Relaxed surfaces of Mo3CoB3 (Cmcm)

Miller indices refer to the conventional cell with roughly a = 3.2 Å, b = 8.4 Å, c = 10.7 Å. A slab's termination, or an adsorbate's site, needn't be the most stable one. Unless it was free, the lattice is the bulk crystal's, which may come from another functional.

A (010) slab with B5Co3Mo beyond the crystal's formula (32 B, 12 Co and 28 Mo atoms), relaxed in r2SCAN:
72
Lattice="6.3038 0 0 0 10.7318 0 0 0 26.4794" pbc="T T F"
B 0 1.247 8.505
B 3.152 4.171 8.537
B 3.152 0.846 8.568
B 0 4.272 8.593
B 3.152 9.805 8.723
Co 1.417 0.008 8.966
Co 4.887 0.008 8.966
Mo 1.576 2.686 9.017
Mo 4.728 2.686 9.017
Co 1.63 5.349 9.004
Co 4.674 5.349 9.004
Mo 1.642 8.107 9.211
Mo 4.662 8.107 9.211
B 0 6.493 9.604
B 3.152 6.532 9.742
B 0 9.562 9.782
Mo 0 1.14 10.839
Mo 3.152 1.126 10.833
Mo 0 4.227 10.831
Mo 3.152 4.235 10.834
B 0 8.042 10.775
B 3.152 8.01 10.856
Mo 1.552 6.478 11.437
Mo 4.752 6.478 11.437
Mo 1.605 9.604 11.436
Mo 4.698 9.604 11.436
B 1.58 2.678 11.48
B 4.723 2.678 11.48
B 1.576 1.099 12.544
B 4.728 1.099 12.544
B 1.578 4.259 12.543
B 4.726 4.259 12.543
Mo 0 2.685 13.237
Mo 3.152 2.676 13.242
Co 0 5.359 13.247
Co 3.152 5.372 13.232
Mo 3.152 8.047 13.243
Mo 0 8.056 13.238
Co 0 10.718 13.217
Co 3.152 0.014 13.263
B 1.574 6.473 13.937
B 4.729 6.473 13.937
B 1.576 9.632 13.935
B 4.728 9.632 13.935
Mo 1.547 1.128 15.044
Mo 4.757 1.128 15.044
Mo 1.6 4.254 15.042
Mo 4.704 4.254 15.042
B 1.572 8.054 14.999
B 4.732 8.054 14.999
B 0 2.722 15.623
Mo 0 6.497 15.645
Mo 3.152 6.505 15.649
Mo 0 9.606 15.647
Mo 3.152 9.592 15.641
B 3.152 2.69 15.704
B 3.152 1.17 16.698
B 0 4.2 16.738
B 3.152 4.238 16.875
Mo 1.51 2.625 17.268
Mo 4.794 2.625 17.268
Co 1.522 5.383 17.475
Co 4.782 5.383 17.475
Mo 1.576 8.046 17.462
Mo 4.727 8.046 17.462
Co 1.735 10.724 17.514
Co 4.569 10.724 17.514
B 0 0.927 17.756
B 3.152 6.46 17.886
B 0 6.56 17.942
B 0 9.886 17.912
B 3.152 9.485 17.975

A (010) slab with B2Mo4 beyond the crystal's formula (14 B, 4 Co and 16 Mo atoms), relaxed in r2SCAN:
34
Lattice="3.1519 0 0 0 10.7318 0 0 0 23.7403" pbc="T T F"
Mo 0 1.11 7.416
Mo 0 4.256 7.416
B 0 8.049 7.549
B 1.576 2.683 7.922
Mo 1.576 6.525 7.968
Mo 1.576 9.572 7.968
B 1.576 1.128 8.991
B 1.576 4.238 8.991
Mo 0 2.683 9.749
Co 0 5.38 9.749
Co 0 10.717 9.749
Mo 0 8.049 9.84
B 1.576 6.463 10.472
B 1.576 9.634 10.472
Mo 1.576 1.137 11.531
Mo 1.576 4.229 11.531
B 1.576 8.049 11.529
B 0 2.683 12.211
Mo 0 6.502 12.21
Mo 0 9.595 12.21
B 0 1.098 13.268
B 0 4.268 13.268
Mo 1.576 2.683 13.901
Co 1.576 0.014 13.991
Co 1.576 5.352 13.991
Mo 1.576 8.049 13.991
B 0 6.494 14.749
B 0 9.604 14.749
Mo 0 1.159 15.772
Mo 0 4.207 15.772
B 0 8.049 15.818
B 1.576 2.683 16.192
Mo 1.576 6.476 16.324
Mo 1.576 9.621 16.324

A (010) slab with B4Co2Mo2 beyond the crystal's formula (16 B, 6 Co and 14 Mo atoms), relaxed in r2SCAN:
36
Lattice="3.1519 0 0 0 10.7318 0 0 0 24.4411" pbc="T T F"
B 0 1.14 7.542
B 0 4.226 7.542
Co 1.576 0.025 7.96
Mo 1.576 2.683 8
Co 1.576 5.341 7.96
Mo 1.576 8.049 8.19
B 0 6.476 8.682
B 0 9.621 8.682
Mo 0 1.13 9.817
Mo 0 4.236 9.817
B 0 8.049 9.763
Mo 1.576 6.496 10.42
Mo 1.576 9.602 10.42
B 1.576 2.683 10.46
B 1.576 1.101 11.522
B 1.576 4.265 11.522
Co 0 0 12.221
Mo 0 2.683 12.215
Co 0 5.366 12.221
Mo 0 8.049 12.226
B 1.576 6.467 12.919
B 1.576 9.631 12.919
Mo 1.576 1.13 14.021
Mo 1.576 4.236 14.021
B 1.576 8.049 13.981
Mo 0 6.496 14.624
Mo 0 9.602 14.624
B 0 2.683 14.678
B 0 1.111 15.759
B 0 4.255 15.759
Mo 1.576 2.683 16.251
Mo 1.576 8.049 16.441
Co 1.576 5.391 16.481
Co 1.576 10.706 16.481
B 0 6.506 16.899
B 0 9.592 16.899

A (010) slab with B2Mo8 beyond the crystal's formula (38 B, 12 Co and 44 Mo atoms), relaxed in r2SCAN:
94
Lattice="6.3038 0 0 0 10.7318 0 0 0 27.9522" pbc="T T F"
Mo 0 1.065 7.448
Mo 3.152 1.058 7.432
Mo 0 4.301 7.448
Mo 3.152 4.308 7.432
B 0 8.049 7.469
B 1.584 2.683 7.943
B 4.72 2.683 7.943
Mo 1.516 6.482 8.026
Mo 4.788 6.482 8.026
Mo 1.516 9.616 8.026
Mo 4.788 9.616 8.026
B 1.582 1.128 9.027
B 4.722 1.128 9.027
B 1.582 4.238 9.027
B 4.722 4.238 9.027
Mo 3.152 8.049 9.662
Mo 0 2.683 9.758
Mo 3.152 2.683 9.75
Co 0 5.38 9.77
Co 3.152 5.368 9.774
Mo 0 8.049 9.816
Co 0 10.717 9.77
Co 3.152 10.73 9.774
B 1.586 6.463 10.467
B 4.718 6.463 10.467
B 1.586 9.635 10.467
B 4.718 9.635 10.467
B 1.594 8.049 11.484
B 4.71 8.049 11.484
Mo 1.577 1.15 11.552
Mo 4.726 1.15 11.552
Mo 1.577 4.216 11.552
Mo 4.726 4.216 11.552
B 0 2.683 12.243
B 3.152 2.683 12.239
Mo 0 6.513 12.197
Mo 3.152 6.518 12.184
Mo 0 9.584 12.197
Mo 3.152 9.579 12.184
B 3.152 1.107 13.248
B 3.152 4.259 13.248
B 0 1.097 13.255
B 0 4.269 13.255
Co 1.586 0 13.976
Co 4.718 0 13.976
Mo 1.577 2.683 13.976
Mo 4.727 2.683 13.976
Co 1.586 5.366 13.976
Co 4.718 5.366 13.976
Mo 1.577 8.049 13.976
Mo 4.727 8.049 13.976
B 0 6.463 14.697
B 3.152 6.473 14.704
B 0 9.635 14.697
B 3.152 9.625 14.704
B 0 8.049 15.709
B 3.152 8.049 15.713
Mo 0 1.148 15.756
Mo 3.152 1.152 15.768
Mo 0 4.218 15.756
Mo 3.152 4.213 15.768
Mo 1.577 6.516 16.401
Mo 4.726 6.516 16.401
Mo 1.577 9.582 16.401
Mo 4.726 9.582 16.401
B 1.594 2.683 16.469
B 4.71 2.683 16.469
B 1.586 1.097 17.485
B 4.718 1.097 17.485
B 1.586 4.269 17.485
B 4.718 4.269 17.485
Mo 0 2.683 18.137
Co 0 0.015 18.182
Co 3.152 0.002 18.178
Co 0 5.351 18.182
Co 3.152 5.364 18.178
Mo 0 8.049 18.194
Mo 3.152 8.049 18.202
Mo 3.152 2.683 18.29
B 1.582 6.494 18.925
B 4.722 6.494 18.925
B 1.582 9.604 18.925
B 4.722 9.604 18.925
Mo 1.516 1.116 19.927
Mo 4.788 1.116 19.927
Mo 1.516 4.25 19.927
Mo 4.788 4.25 19.927
B 1.584 8.049 20.009
B 4.72 8.049 20.009
B 0 2.683 20.483
Mo 0 6.431 20.504
Mo 3.152 6.424 20.52
Mo 0 9.667 20.504
Mo 3.152 9.674 20.52

A (010) slab with B3Co3Mo beyond the crystal's formula (30 B, 12 Co and 28 Mo atoms), relaxed in r2SCAN:
70
Lattice="6.3038 0 0 0 10.7318 0 0 0 24.4411" pbc="T T F"
B 0 1.338 7.501
B 3.152 4.161 7.466
B 3.152 0.91 7.552
B 3.152 9.842 7.792
Co 1.409 0.027 7.961
Co 4.895 0.027 7.961
Mo 1.658 2.651 8.042
Mo 4.646 2.651 8.042
Co 1.692 5.378 8.043
Co 4.612 5.378 8.043
Mo 1.638 8.108 8.201
Mo 4.666 8.108 8.201
B 0 6.456 8.599
B 3.152 6.529 8.725
B 0 9.556 8.749
Mo 0 4.229 9.688
Mo 0 1.123 9.826
Mo 3.152 1.117 9.821
Mo 3.152 4.257 9.813
B 0 8.036 9.755
B 3.152 8.009 9.845
Mo 1.556 6.487 10.444
Mo 4.747 6.487 10.444
Mo 1.602 9.602 10.426
Mo 4.702 9.602 10.426
B 1.571 2.68 10.456
B 4.733 2.68 10.456
B 1.578 1.107 11.527
B 4.726 1.107 11.527
B 1.558 4.264 11.493
B 4.746 4.264 11.493
Co 3.152 0.01 12.244
Mo 0 2.692 12.213
Mo 3.152 2.688 12.209
Co 0 5.362 12.218
Co 3.152 5.37 12.223
Mo 0 8.044 12.232
Mo 3.152 8.039 12.228
Co 0 10.722 12.197
B 1.594 6.468 12.948
B 4.71 6.468 12.948
B 1.574 9.625 12.914
B 4.73 9.625 12.914
Mo 1.55 1.13 14.015
Mo 4.753 1.13 14.015
Mo 1.596 4.245 13.997
Mo 4.708 4.245 13.997
B 1.581 8.052 13.985
B 4.723 8.052 13.985
B 0 2.723 14.596
Mo 0 6.475 14.629
Mo 0 9.615 14.62
Mo 3.152 9.609 14.615
B 3.152 2.696 14.686
Mo 3.152 6.503 14.753
B 3.152 1.175 15.692
B 0 4.203 15.716
B 3.152 4.276 15.842
Mo 1.514 2.624 16.24
Mo 4.79 2.624 16.24
Co 1.46 5.354 16.398
Co 4.844 5.354 16.398
Mo 1.494 8.081 16.399
Mo 4.81 8.081 16.399
Co 1.743 10.705 16.48
Co 4.561 10.705 16.48
B 0 0.89 16.649
B 3.152 9.394 16.94
B 0 9.822 16.889
B 0 6.571 16.975

A (010) slab with BCo3Mo beyond the crystal's formula (28 B, 12 Co and 28 Mo atoms), relaxed in r2SCAN:
68
Lattice="3.1519 0 0 0 21.4636 0 0 0 24.4411" pbc="T T F"
B 0 11.876 7.532
B 0 14.969 7.542
Co 1.576 10.756 7.964
Mo 1.576 13.419 7.987
Co 1.576 16.086 7.976
Co 1.576 0.093 8.103
Co 1.576 5.271 8.088
Mo 1.576 2.689 8.194
Mo 1.576 8.002 8.168
Mo 1.576 18.831 8.196
B 0 6.378 8.617
B 0 9.573 8.644
B 0 20.454 8.639
B 0 17.261 8.672
B 0 8.023 9.736
Mo 0 1.147 9.782
Mo 0 4.213 9.77
Mo 0 11.85 9.808
Mo 0 14.98 9.815
B 0 18.804 9.767
Mo 1.576 6.511 10.444
Mo 1.576 9.591 10.402
B 1.576 13.417 10.444
Mo 1.576 17.231 10.421
B 1.576 2.679 10.522
Mo 1.576 20.322 10.463
B 1.576 1.098 11.528
B 1.576 4.268 11.519
B 1.576 11.831 11.512
B 1.576 14.996 11.52
Co 0 0.01 12.249
Mo 0 2.689 12.243
Co 0 5.366 12.221
Mo 0 8.043 12.198
Co 0 10.722 12.192
Mo 0 13.409 12.21
Co 0 16.098 12.221
Mo 0 18.786 12.231
B 1.576 6.464 12.922
B 1.576 9.634 12.913
B 1.576 17.2 12.921
B 1.576 20.365 12.929
B 1.576 8.052 13.919
Mo 1.576 1.141 14.039
Mo 1.576 4.221 13.997
Mo 1.576 11.874 13.978
Mo 1.576 14.964 14.02
B 1.576 18.779 13.997
Mo 0 17.216 14.626
Mo 0 20.345 14.633
B 0 2.708 14.705
Mo 0 6.518 14.671
Mo 0 9.585 14.659
B 0 13.391 14.674
B 0 1.159 15.797
B 0 4.354 15.824
B 0 11.741 15.802
B 0 14.935 15.769
Mo 1.576 8.043 16.247
Mo 1.576 13.364 16.245
Mo 1.576 2.729 16.273
Co 1.576 10.639 16.339
Co 1.576 5.461 16.353
Co 1.576 16.109 16.465
Mo 1.576 18.776 16.454
Co 1.576 21.439 16.477
B 0 17.227 16.899
B 0 20.32 16.909

A (010) slab with B4Mo10 beyond the crystal's formula (28 B, 8 Co and 34 Mo atoms), relaxed in r2SCAN:
70
Lattice="3.1519 0 0 0 21.4636 0 0 0 27.2251" pbc="T T F"
Mo 0 13.424 7.544
Mo 1.576 11.946 9.083
Mo 1.576 14.878 9.081
Mo 1.576 1.102 9.164
Mo 1.576 4.262 9.161
B 1.576 8.039 9.28
B 1.576 18.792 9.267
B 0 2.682 9.661
Mo 0 6.509 9.714
Mo 0 9.547 9.7
Mo 0 17.285 9.704
Mo 0 20.32 9.708
B 0 13.412 9.836
B 0 1.13 10.741
B 0 4.236 10.736
B 0 11.813 10.781
B 0 15.016 10.787
Mo 1.576 2.685 11.496
Co 1.576 5.376 11.5
Co 1.576 10.708 11.491
Mo 1.576 13.415 11.532
Co 1.576 16.118 11.493
Co 1.576 21.457 11.502
Mo 1.576 8.054 11.567
Mo 1.576 18.772 11.555
B 0 6.461 12.212
B 0 9.623 12.209
B 0 17.205 12.203
B 0 20.369 12.203
Mo 0 1.141 13.278
Mo 0 4.23 13.273
B 0 8.044 13.264
Mo 0 11.863 13.275
Mo 0 14.958 13.279
B 0 18.786 13.252
Mo 1.576 9.591 13.947
Mo 1.576 17.237 13.946
B 1.576 2.687 13.961
Mo 1.576 6.502 13.952
B 1.576 13.409 13.973
Mo 1.576 20.332 13.95
B 1.576 1.109 15.016
B 1.576 4.271 15.013
B 1.576 11.827 15.023
B 1.576 14.99 15.022
Co 0 0.024 15.734
Mo 0 2.678 15.658
Co 0 5.356 15.725
Mo 0 8.047 15.729
Co 0 10.739 15.723
Mo 0 13.423 15.67
Co 0 16.077 15.732
Mo 0 18.78 15.693
B 1.576 17.179 16.438
B 1.576 20.383 16.444
B 1.576 6.496 16.489
B 1.576 9.602 16.484
B 1.576 18.783 17.389
Mo 1.576 1.185 17.525
Mo 1.576 4.222 17.511
Mo 1.576 11.875 17.517
Mo 1.576 14.91 17.522
B 1.576 8.05 17.564
B 0 2.693 17.945
B 0 13.403 17.958
Mo 0 6.469 18.064
Mo 0 9.63 18.061
Mo 0 17.318 18.144
Mo 0 20.25 18.142
Mo 1.576 18.772 19.682

A (010) slab with Co2Mo2 beyond the crystal's formula (18 B, 8 Co and 20 Mo atoms), relaxed in r2SCAN:
46
Lattice="3.1519 0 0 0 10.7318 0 0 0 27.2251" pbc="T T F"
Co 0 0.055 7.385
Co 0 5.311 7.385
Mo 0 2.683 7.471
Mo 0 8.049 7.456
B 1.576 6.43 7.93
B 1.576 9.667 7.93
Mo 1.576 1.149 9.043
Mo 1.576 4.217 9.043
B 1.576 8.049 9.021
Mo 0 6.521 9.74
Mo 0 9.577 9.74
B 0 2.683 9.795
B 0 1.093 10.793
B 0 4.273 10.793
Mo 1.576 2.683 11.509
Co 1.576 5.368 11.514
Mo 1.576 8.049 11.492
Co 1.576 10.73 11.514
B 0 6.47 12.225
B 0 9.628 12.225
B 0 8.049 13.247
Mo 0 1.149 13.295
Mo 0 4.217 13.295
Mo 1.576 6.514 13.93
Mo 1.576 9.583 13.93
B 1.576 2.683 13.978
B 1.576 1.104 15
B 1.576 4.262 15
Co 0 0.002 15.711
Mo 0 2.683 15.734
Co 0 5.364 15.711
Mo 0 8.049 15.716
B 1.576 6.459 16.432
B 1.576 9.639 16.432
B 1.576 8.049 17.43
Mo 1.576 1.155 17.485
Mo 1.576 4.211 17.485
B 0 2.683 18.204
Mo 0 6.515 18.182
Mo 0 9.583 18.182
B 0 1.064 19.295
B 0 4.301 19.295
Mo 1.576 2.683 19.769
Co 1.576 5.421 19.84
Mo 1.576 8.049 19.754
Co 1.576 10.677 19.84

A (010) slab with Mo4 beyond the crystal's formula (18 B, 6 Co and 22 Mo atoms), relaxed in r2SCAN:
46
Lattice="3.1519 0 0 0 10.7318 0 0 0 27.8541" pbc="T T F"
Mo 0 1.039 7.403
Mo 0 4.327 7.403
B 1.576 2.683 7.907
Mo 1.576 6.426 8.021
Mo 1.576 9.671 8.021
B 1.576 1.13 9.001
B 1.576 4.236 9.001
Mo 0 8.049 9.602
Co 0 0.005 9.742
Mo 0 2.683 9.718
Co 0 5.361 9.742
B 1.576 6.461 10.414
B 1.576 9.637 10.414
B 1.576 8.049 11.409
Mo 1.576 1.157 11.514
Mo 1.576 4.209 11.514
Mo 0 6.52 12.129
Mo 0 9.578 12.129
B 0 2.683 12.207
B 0 1.099 13.214
B 0 4.267 13.214
Co 1.576 0 13.927
Mo 1.576 2.683 13.944
Co 1.576 5.366 13.927
Mo 1.576 8.049 13.91
B 0 6.465 14.64
B 0 9.633 14.64
B 0 8.049 15.647
Mo 0 1.154 15.725
Mo 0 4.212 15.725
Mo 1.576 6.523 16.34
Mo 1.576 9.575 16.34
B 1.576 2.683 16.445
B 1.576 1.095 17.44
B 1.576 4.271 17.44
Co 0 5.371 18.112
Mo 0 8.049 18.136
Co 0 10.727 18.112
Mo 0 2.683 18.253
B 1.576 6.495 18.853
B 1.576 9.602 18.853
Mo 1.576 1.06 19.833
Mo 1.576 4.306 19.833
B 1.576 8.049 19.947
Mo 0 6.405 20.451
Mo 0 9.693 20.451

A (010) slab with B2Co4Mo4 beyond the crystal's formula (38 B, 16 Co and 40 Mo atoms), relaxed in r2SCAN:
94
Lattice="6.3038 0 0 0 10.7318 0 0 0 28.653" pbc="T T F"
B 0 4.024 7.511
Co 1.435 5.357 8.047
Co 4.869 5.358 8.047
Co 1.602 0.05 8.093
Co 4.702 0.05 8.095
Mo 1.531 2.621 8.138
Mo 4.772 2.623 8.137
Mo 1.585 8.051 8.181
Mo 4.719 8.052 8.182
B 3.152 6.393 8.619
B 0 9.696 8.636
B 3.152 9.65 8.64
B 0 6.526 8.722
Mo 3.151 4.202 9.687
B 3.152 8.046 9.747
Mo 3.151 1.121 9.775
Mo 0 1.158 9.753
Mo 0 4.243 9.822
B 0 8.07 9.755
Mo 1.582 6.506 10.445
Mo 4.722 6.506 10.445
B 1.584 2.686 10.491
B 4.72 2.686 10.49
Mo 1.579 9.582 10.454
Mo 4.724 9.582 10.456
B 1.574 1.096 11.511
B 4.729 1.096 11.511
B 1.595 4.271 11.495
B 4.709 4.273 11.495
Co 0 -0.001 12.228
Mo -0.001 2.686 12.214
Mo 3.152 2.682 12.213
Co 0.002 5.372 12.235
Co 3.15 5.367 12.216
Mo 0.001 8.048 12.213
Mo 3.151 8.05 12.21
Co 3.152 10.728 12.233
B 1.575 6.471 12.943
B 4.729 6.468 12.943
B 1.575 9.627 12.94
B 4.728 9.627 12.942
Mo 1.576 1.152 14.006
Mo 4.727 1.15 14.007
Mo 1.577 4.222 14.009
Mo 4.727 4.217 14.002
B 1.576 8.049 13.964
B 4.727 8.048 13.964
Mo 3.151 6.51 14.644
Mo 0.001 9.582 14.645
Mo 3.151 9.58 14.647
B 0.001 2.684 14.689
B 3.151 2.683 14.689
Mo 0.001 6.515 14.651
B -0.001 1.105 15.711
B 3.152 1.105 15.713
B 3.153 4.261 15.71
B 6.303 4.264 15.71
Co 1.576 0.004 16.42
Co 4.728 0.001 16.425
Mo 1.576 2.681 16.443
Mo 4.727 2.684 16.44
Co 1.578 5.365 16.437
Co 4.725 5.36 16.418
Mo 4.728 8.045 16.439
Mo 1.576 8.05 16.44
B 3.153 9.636 17.142
B 6.303 9.636 17.142
B 0.019 6.458 17.158
B 3.133 6.461 17.158
Mo 3.149 1.15 18.199
Mo 0.003 1.15 18.197
Mo 0.006 4.226 18.208
Mo 3.146 4.226 18.208
B 0.008 8.046 18.163
B 3.144 8.046 18.162
Mo 4.728 6.489 18.831
B 1.576 2.686 18.906
B 4.728 2.662 18.898
Mo 1.576 9.611 18.878
Mo 4.728 9.574 18.9
Mo 1.576 6.529 18.966
B 4.728 4.205 19.931
B 4.728 1.036 20.017
B 1.576 1.082 20.013
B 1.576 4.339 20.034
Mo 0.009 2.68 20.471
Mo 3.143 2.681 20.472
Mo 3.197 8.111 20.515
Mo 6.26 8.109 20.516
Co 3.293 5.374 20.606
Co 6.163 5.374 20.606
Co 0.026 10.682 20.558
Co 3.126 10.682 20.56
B 4.728 6.708 21.142

A (010) slab with B2Co2Mo8 beyond the crystal's formula (32 B, 12 Co and 38 Mo atoms), relaxed in r2SCAN:
82
Lattice="3.1519 0 0 0 21.4636 0 0 0 27.2251" pbc="T T F"
Co 0 5.324 7.405
Co 0 10.786 7.412
Mo 0 2.764 7.496
Mo 0 8.055 7.462
Mo 0 13.341 7.507
B 1.576 6.441 7.942
B 1.576 9.666 7.944
Mo 1.576 4.222 9.031
B 1.576 8.052 9.024
Mo 1.576 11.876 9.045
Mo 1.576 1.208 9.087
Mo 1.576 14.889 9.099
B 1.576 18.776 9.254
Mo 0 17.268 9.689
Mo 0 20.283 9.692
B 0 2.68 9.802
Mo 0 6.528 9.754
Mo 0 9.575 9.756
B 0 13.417 9.814
B 0 1.086 10.751
B 0 4.274 10.808
B 0 11.824 10.82
B 0 15.009 10.764
Mo 1.576 2.684 11.512
Co 1.576 5.37 11.513
Mo 1.576 8.053 11.497
Co 1.576 10.728 11.524
Mo 1.576 13.414 11.53
Co 1.576 16.12 11.497
Mo 1.576 18.777 11.543
Co 1.576 21.444 11.486
B 0 6.47 12.231
B 0 9.633 12.244
B 0 17.201 12.197
B 0 20.356 12.185
B 0 18.774 13.245
Mo 0 1.136 13.272
Mo 0 4.211 13.292
B 0 8.054 13.255
Mo 0 11.884 13.299
Mo 0 14.963 13.277
Mo 1.576 6.52 13.933
Mo 1.576 17.232 13.949
Mo 1.576 20.311 13.926
B 1.576 2.678 13.97
Mo 1.576 9.596 13.954
B 1.576 13.421 13.98
B 1.576 1.099 14.981
B 1.576 4.262 14.994
B 1.576 11.839 15.04
B 1.576 14.995 15.028
Co 0 0.004 15.701
Mo 0 2.679 15.728
Co 0 5.362 15.712
Mo 0 8.048 15.713
Co 0 10.752 15.739
Mo 0 13.418 15.682
Co 0 16.076 15.728
Mo 0 18.782 15.695
B 1.576 6.457 16.417
B 1.576 20.372 16.405
B 1.576 9.646 16.474
B 1.576 17.186 16.461
B 1.576 8.052 17.423
B 1.576 18.779 17.411
Mo 1.576 1.157 17.469
Mo 1.576 4.204 17.472
Mo 1.576 11.913 17.533
Mo 1.576 14.928 17.536
B 0 13.419 17.971
Mo 0 9.524 18.138
Mo 0 17.307 18.126
B 0 2.68 18.201
Mo 0 6.51 18.194
Mo 0 20.319 18.18
B 0 1.066 19.281
B 0 4.291 19.283
Mo 1.576 7.968 19.729
Mo 1.576 18.855 19.718
Mo 1.576 2.677 19.763
Co 1.576 5.408 19.82
Co 1.576 21.41 19.813
